Relaxed structures: R-3m KErTe2(10-14) on F-43m CdTe(110)

3 cells of KErTe2(10-14) on 4 of CdTe(110), with [20-2-1] along [1-10]; the film is strained by −1.7% and −3.7% in the plane and +1.2% along its normal. The learned potential PET-MAD placed the film on the substrate, for up to three pairs of terminations. DFT then relaxed up to 6 Å on each side of the interface, with the rest of the substrate held and the rest of the film rigid, and the same atoms of each slab alone.

The interface (40 Cd, 18 Er, 18 K and 76 Te atoms), relaxed in r2SCAN+rVV10:
152
Lattice="9.2304 0 0 0 13.0538 0 0 0 56" pbc="T T F"
Te 4.613 5.041 7.545
Te 9.228 5.041 7.545
Te 4.613 11.568 7.545
Te 9.228 11.568 7.545
Cd 2.304 3.733 8.351
Cd 6.919 3.733 8.351
Cd 2.304 10.26 8.351
Cd 6.919 10.26 8.351
Cd 4.614 6.459 9.965
Cd 9.229 6.459 9.965
Cd 4.614 12.986 9.965
Cd 9.229 12.986 9.965
Te 2.305 1.579 10.093
Te 6.92 1.579 10.093
Te 2.305 8.106 10.093
Te 6.92 8.106 10.093
Cd 2.308 3.264 12.355
Cd 6.923 3.264 12.355
Te 0 4.895 12.355
Te 4.615 4.895 12.355
Cd 2.308 9.79 12.355
Cd 6.923 9.79 12.355
Te 0 11.422 12.355
Te 4.615 11.422 12.355
Cd 0 0 14.663
Cd 4.615 0 14.663
Te 2.308 1.632 14.663
Te 6.923 1.632 14.663
Cd 0 6.527 14.663
Cd 4.615 6.527 14.663
Te 2.308 8.159 14.663
Te 6.923 8.159 14.663
Cd 2.308 3.264 16.97
Cd 6.923 3.264 16.97
Te 0 4.895 16.97
Te 4.615 4.895 16.97
Cd 2.308 9.79 16.97
Cd 6.923 9.79 16.97
Te 0 11.422 16.97
Te 4.615 11.422 16.97
Cd 0 0 19.278
Cd 4.615 0 19.278
Te 2.308 1.632 19.278
Te 6.923 1.632 19.278
Cd 0 6.527 19.278
Cd 4.615 6.527 19.278
Te 2.308 8.159 19.278
Te 6.923 8.159 19.278
Cd 2.308 3.264 21.586
Cd 6.923 3.264 21.586
Te 0 4.895 21.586
Te 4.615 4.895 21.586
Cd 2.308 9.79 21.586
Cd 6.923 9.79 21.586
Te 0 11.422 21.586
Te 4.615 11.422 21.586
Cd 0 0 23.893
Cd 4.615 0 23.893
Te 2.308 1.632 23.893
Te 6.923 1.632 23.893
Cd 0 6.527 23.893
Cd 4.615 6.527 23.893
Te 2.308 8.159 23.893
Te 6.923 8.159 23.893
Cd 6.978 9.926 26.08
Te 4.568 11.358 26.099
Cd 2.192 3.233 26.226
Te 4.62 4.798 26.192
Cd 2.235 9.773 26.167
Te 0.037 11.485 26.199
Cd 7.012 3.215 26.267
Te 9.2 5.003 26.359
Cd 4.667 6.984 27.888
Cd 4.539 0.297 28.008
Cd 9.146 6.911 28.53
Te 2.351 8.31 28.505
Te 6.854 8.529 28.497
Te 6.901 1.561 28.592
Te 2.232 1.68 28.56
Cd 9.218 12.975 28.601
K 2.462 4.825 30.574
Te 9.027 11.509 31.068
Te 9.1 7.001 31.465
Te 9.121 2.857 31.638
Er 6.976 9.25 31.589
Er 7.047 0.758 31.698
K 2.409 9.337 31.7
Te 4.988 11.529 31.707
K 2.387 0.617 31.768
Te 4.923 7.028 31.827
Te 4.898 2.85 31.935
Er 7.059 4.892 32.033
Te 7.144 9.294 34.626
Te 7.132 0.607 34.738
K 0.418 11.491 34.832
Te 7.122 4.972 34.934
K 0.465 7.108 34.905
Er 5 7.132 34.92
Er 5.063 11.489 34.864
K 0.447 2.794 34.984
Er 5.006 2.775 34.959
Te 2.955 0.577 35.147
Te 2.958 4.958 35.142
Te 2.957 9.331 35.125
Te 5.202 2.795 37.992
Te 5.202 7.146 37.992
Te 5.202 11.498 37.992
Er 3.09 0.593 38.199
K 7.703 0.59 38.199
Er 3.09 4.944 38.199
K 7.703 4.942 38.199
Er 3.09 9.296 38.199
K 7.703 9.293 38.199
Te 0.978 2.738 38.409
Te 0.978 7.089 38.409
Te 0.978 11.44 38.409
Te 3.231 0.619 41.274
Te 3.231 4.971 41.274
Te 3.231 9.322 41.274
Er 1.12 2.769 41.481
K 5.733 2.766 41.481
Er 1.12 7.12 41.481
K 5.733 7.117 41.481
Er 1.12 11.471 41.481
K 5.733 11.468 41.481
Te 8.238 0.562 41.691
Te 8.238 4.913 41.691
Te 8.238 9.265 41.691
Te 1.229 2.754 44.611
Te 1.229 7.106 44.611
Te 1.229 11.457 44.611
K 3.709 0.578 44.842
Er 8.372 0.58 44.804
Te 6.222 2.754 44.835
K 3.709 4.929 44.842
Er 8.372 4.931 44.804
Te 6.222 7.105 44.835
K 3.709 9.281 44.842
Er 8.372 9.282 44.804
Te 6.222 11.457 44.835
Er 6.203 2.754 47.816
Er 6.203 7.105 47.816
Er 6.203 11.456 47.816
Te 8.35 0.577 47.917
Te 8.35 4.928 47.917
Te 8.35 9.28 47.917
K 1.686 2.753 48.206
K 1.686 7.105 48.206
K 1.686 11.456 48.206
Te 4.252 0.579 48.395
Te 4.252 4.93 48.395
Te 4.252 9.281 48.395

The strained slab of R-3m KErTe2(10-14) alone (18 Er, 18 K and 36 Te atoms), relaxed in r2SCAN+rVV10:
72
Lattice="9.2304 0 0 0 13.0538 0 0 0 30.24" pbc="T T F"
Te 9.078 2.783 6.619
Te 9.077 7.134 6.617
Te 9.078 11.485 6.618
K 2.45 0.607 6.731
K 2.45 4.958 6.732
K 2.45 9.31 6.73
Te 5.035 2.783 7.121
Te 5.035 7.134 7.122
Te 5.035 11.485 7.122
Er 7.152 0.607 7.227
Er 7.152 4.958 7.226
Er 7.152 9.31 7.226
K 0.452 2.781 10.135
K 0.453 7.133 10.132
K 0.453 11.484 10.133
Te 7.138 0.607 10.159
Er 5.011 2.783 10.205
Te 7.138 4.958 10.158
Er 5.011 7.134 10.205
Te 7.139 9.31 10.158
Er 5.011 11.485 10.205
Te 2.95 0.606 10.389
Te 2.95 4.957 10.389
Te 2.95 9.308 10.389
Te 5.155 2.796 13.277
Te 5.155 7.147 13.277
Te 5.155 11.498 13.277
Er 3.044 0.594 13.485
K 7.657 0.591 13.485
Er 3.044 4.945 13.485
K 7.657 4.942 13.485
Er 3.044 9.296 13.485
K 7.657 9.294 13.485
Te 0.931 2.739 13.694
Te 0.931 7.09 13.694
Te 0.931 11.441 13.694
Te 3.185 0.62 16.559
Te 3.185 4.971 16.559
Te 3.185 9.323 16.559
Er 1.073 2.77 16.767
K 5.686 2.767 16.767
Er 1.073 7.121 16.767
K 5.686 7.118 16.767
Er 1.073 11.472 16.767
K 5.686 11.469 16.767
Te 8.191 0.563 16.977
Te 8.191 4.914 16.977
Te 8.191 9.266 16.977
Te 1.182 2.755 19.897
Te 1.182 7.107 19.897
Te 1.182 11.458 19.897
K 3.663 0.579 20.127
Er 8.325 0.581 20.09
Te 6.176 2.755 20.12
K 3.663 4.931 20.127
Er 8.325 4.932 20.09
Te 6.176 7.106 20.12
K 3.663 9.282 20.127
Er 8.325 9.283 20.09
Te 6.176 11.458 20.12
Er 6.156 2.755 23.102
Er 6.156 7.106 23.102
Er 6.156 11.457 23.102
Te 8.304 0.578 23.203
Te 8.304 4.929 23.203
Te 8.304 9.281 23.203
K 1.64 2.754 23.492
K 1.64 7.106 23.492
K 1.64 11.457 23.492
Te 4.205 0.58 23.68
Te 4.205 4.931 23.68
Te 4.205 9.282 23.68
